Relaxed structures: P-3m1 SrMg2N2(10-11) on Fm-3m YN(100)

2 cells of SrMg2N2(10-11) on 4 of YN(100), with [1-210] along [011]; the film is strained by −2.1% and −4.1% in the plane and +2.3% along its normal. The learned potential PET-MAD placed the film on the substrate, for up to three pairs of terminations. DFT then relaxed up to 6 Å on each side of the interface, with the rest of the substrate held and the rest of the film rigid, and the same atoms of each slab alone.

The interface (28 Mg, 68 N, 14 Sr and 40 Y atoms), relaxed in r2SCAN+rVV10:
150
Lattice="3.4554 0 0 0 13.8215 0 0 0 56" pbc="T T F"
Y 1.728 1.726 6.722
Y 1.728 5.181 6.722
Y 1.728 8.636 6.722
Y 1.728 12.092 6.722
N 3.451 3.452 6.759
N 3.451 6.907 6.759
N 3.451 10.363 6.759
N 3.451 13.818 6.759
Y 0.003 0 9.103
N 1.723 1.727 9.086
Y 0.003 3.456 9.103
N 1.723 5.182 9.086
Y 0.003 6.911 9.103
N 1.723 8.638 9.086
Y 0.003 10.367 9.103
N 1.723 12.093 9.086
N 0 0 11.556
Y 1.728 1.728 11.556
N 0 3.455 11.556
Y 1.728 5.183 11.556
N 0 6.911 11.556
Y 1.728 8.639 11.556
N 0 10.366 11.556
Y 1.728 12.094 11.556
Y 0 0 13.999
N 1.728 1.728 13.999
Y 0 3.455 13.999
N 1.728 5.183 13.999
Y 0 6.911 13.999
N 1.728 8.639 13.999
Y 0 10.366 13.999
N 1.728 12.094 13.999
N 0 0 16.443
Y 1.728 1.728 16.443
N 0 3.455 16.443
Y 1.728 5.183 16.443
N 0 6.911 16.443
Y 1.728 8.639 16.443
N 0 10.366 16.443
Y 1.728 12.094 16.443
Y 0 0 18.886
N 1.728 1.728 18.886
Y 0 3.455 18.886
N 1.728 5.183 18.886
Y 0 6.911 18.886
N 1.728 8.639 18.886
Y 0 10.366 18.886
N 1.728 12.094 18.886
N 0 0 21.329
Y 1.728 1.728 21.329
N 0 3.455 21.329
Y 1.728 5.183 21.329
N 0 6.911 21.329
Y 1.728 8.639 21.329
N 0 10.366 21.329
Y 1.728 12.094 21.329
Y 0 0 23.773
N 1.728 1.728 23.773
Y 0 3.455 23.773
N 1.728 5.183 23.773
Y 0 6.911 23.773
N 1.728 8.639 23.773
Y 0 10.366 23.773
N 1.728 12.094 23.773
Y 1.674 1.732 26.223
N 3.38 3.458 26.215
Y 1.665 5.181 26.216
N 3.437 6.904 26.249
Y 1.785 8.641 26.223
N 0.075 10.369 26.215
Y 1.793 12.092 26.215
N 0.016 13.815 26.249
N 1.538 1.781 28.581
Y 3.191 3.452 28.642
N 1.628 5.215 28.617
N 1.919 8.692 28.582
Y 0.269 10.363 28.641
N 1.827 12.127 28.617
Y 0.08 13.788 28.649
Y 3.374 6.875 28.651
Mg 1.184 1.987 30.683
Mg 2.277 8.899 30.683
N 2.877 3.033 31.25
Sr 1.067 5.081 31.319
N 0.584 9.944 31.251
Sr 2.394 11.993 31.316
N 0.939 0.137 31.632
N 2.524 7.047 31.629
Mg 2.748 1.062 32.379
Mg 0.714 7.972 32.377
Mg 2.694 3.466 33.405
Mg 0.768 10.377 33.404
N 0.939 4.408 34.153
N 2.523 11.318 34.154
Sr 2.571 6.384 34.305
Sr 0.894 13.294 34.305
N 2.651 1.497 34.435
N 0.812 8.407 34.434
Mg 0.929 2.455 35.142
Mg 2.534 9.366 35.141
Mg 0.868 4.8 36.291
Mg 2.596 11.71 36.291
N 2.595 5.757 37.024
N 0.868 12.667 37.024
Sr 2.596 0.844 37.146
Sr 0.868 7.755 37.146
N 0.869 2.842 37.272
N 2.597 9.752 37.272
Mg 2.596 3.798 38.005
Mg 0.869 10.709 38.005
Mg 2.596 6.149 39.153
Mg 0.868 13.06 39.153
N 2.595 0.195 39.886
N 0.868 7.106 39.886
Sr 0.868 2.193 40.008
Sr 2.596 9.104 40.008
N 2.597 4.191 40.134
N 0.869 11.102 40.134
Mg 0.869 5.147 40.867
Mg 2.596 12.058 40.867
Mg 2.596 0.588 42.015
Mg 0.868 7.498 42.015
N 0.868 1.545 42.748
N 2.595 8.455 42.748
Sr 2.596 3.543 42.87
Sr 0.868 10.454 42.87
N 0.869 5.54 42.996
N 2.597 12.451 42.996
Mg 2.596 6.497 43.729
Mg 0.869 13.408 43.729
Mg 0.866 1.931 44.876
Mg 2.594 8.841 44.876
N 2.595 2.893 45.559
N 0.867 9.804 45.559
Sr 0.868 4.927 45.718
Sr 2.596 11.838 45.718
N 2.595 6.894 45.859
N 0.867 13.805 45.859
Mg 2.595 0.903 46.626
Mg 0.867 7.813 46.626
Mg 2.594 3.337 47.612
Mg 0.866 10.247 47.612
N 0.867 4.272 48.34
N 2.594 11.183 48.34
N 2.595 1.379 48.721
N 0.867 8.29 48.721
Sr 2.597 6.149 48.849
Sr 0.869 13.06 48.849
Mg 0.867 2.351 49.28
Mg 2.595 9.262 49.28

The strained slab of P-3m1 SrMg2N2(10-11) alone (28 Mg, 28 N and 14 Sr atoms), relaxed in r2SCAN+rVV10:
70
Lattice="3.4554 0 0 0 13.8215 0 0 0 32" pbc="T T F"
Mg 0.87 2.031 6.745
Mg 2.598 8.942 6.745
Sr 0.871 5.144 7.181
Sr 2.599 12.054 7.181
N 2.598 3.008 7.288
N 0.87 9.919 7.288
N 0.87 0.115 7.671
N 2.598 7.025 7.671
Mg 2.598 1.048 8.394
Mg 0.87 7.959 8.395
Mg 2.598 3.489 9.39
Mg 0.871 10.4 9.39
N 0.871 4.419 10.134
N 2.598 11.329 10.134
Sr 2.598 6.377 10.293
Sr 0.871 13.288 10.293
N 2.598 1.502 10.438
N 0.871 8.413 10.439
Mg 0.871 2.458 11.129
Mg 2.599 9.369 11.129
Mg 0.871 4.807 12.281
Mg 2.598 11.718 12.281
N 2.598 5.764 13.015
N 0.87 12.675 13.015
Sr 2.599 0.852 13.136
Sr 0.871 7.762 13.136
N 0.872 2.849 13.262
N 2.6 9.76 13.262
Mg 2.599 3.806 13.995
Mg 0.871 10.716 13.995
Mg 2.598 6.157 15.144
Mg 0.871 13.067 15.144
N 2.598 0.203 15.877
N 0.87 7.114 15.877
Sr 0.871 2.201 15.998
Sr 2.599 9.112 15.998
N 2.6 4.199 16.124
N 0.872 11.11 16.124
Mg 0.871 5.155 16.857
Mg 2.599 12.066 16.857
Mg 2.598 0.595 18.006
Mg 0.871 7.506 18.006
N 0.87 1.552 18.739
N 2.598 8.463 18.739
Sr 2.599 3.55 18.86
Sr 0.871 10.461 18.86
N 0.872 5.548 18.986
N 2.6 12.459 18.986
Mg 2.599 6.505 19.719
Mg 0.871 13.415 19.719
Mg 0.869 1.938 20.866
Mg 2.596 8.849 20.866
N 2.597 2.901 21.549
N 0.87 9.811 21.549
Sr 0.871 4.935 21.708
Sr 2.599 11.845 21.708
N 2.598 6.902 21.85
N 0.87 13.812 21.85
Mg 2.597 0.91 22.616
Mg 0.87 7.821 22.616
Mg 2.597 3.344 23.602
Mg 0.869 10.255 23.602
N 0.87 4.28 24.331
N 2.597 11.191 24.331
N 2.598 1.387 24.711
N 0.87 8.298 24.711
Sr 2.6 6.157 24.839
Sr 0.872 13.068 24.839
Mg 0.87 2.359 25.27
Mg 2.597 9.269 25.27
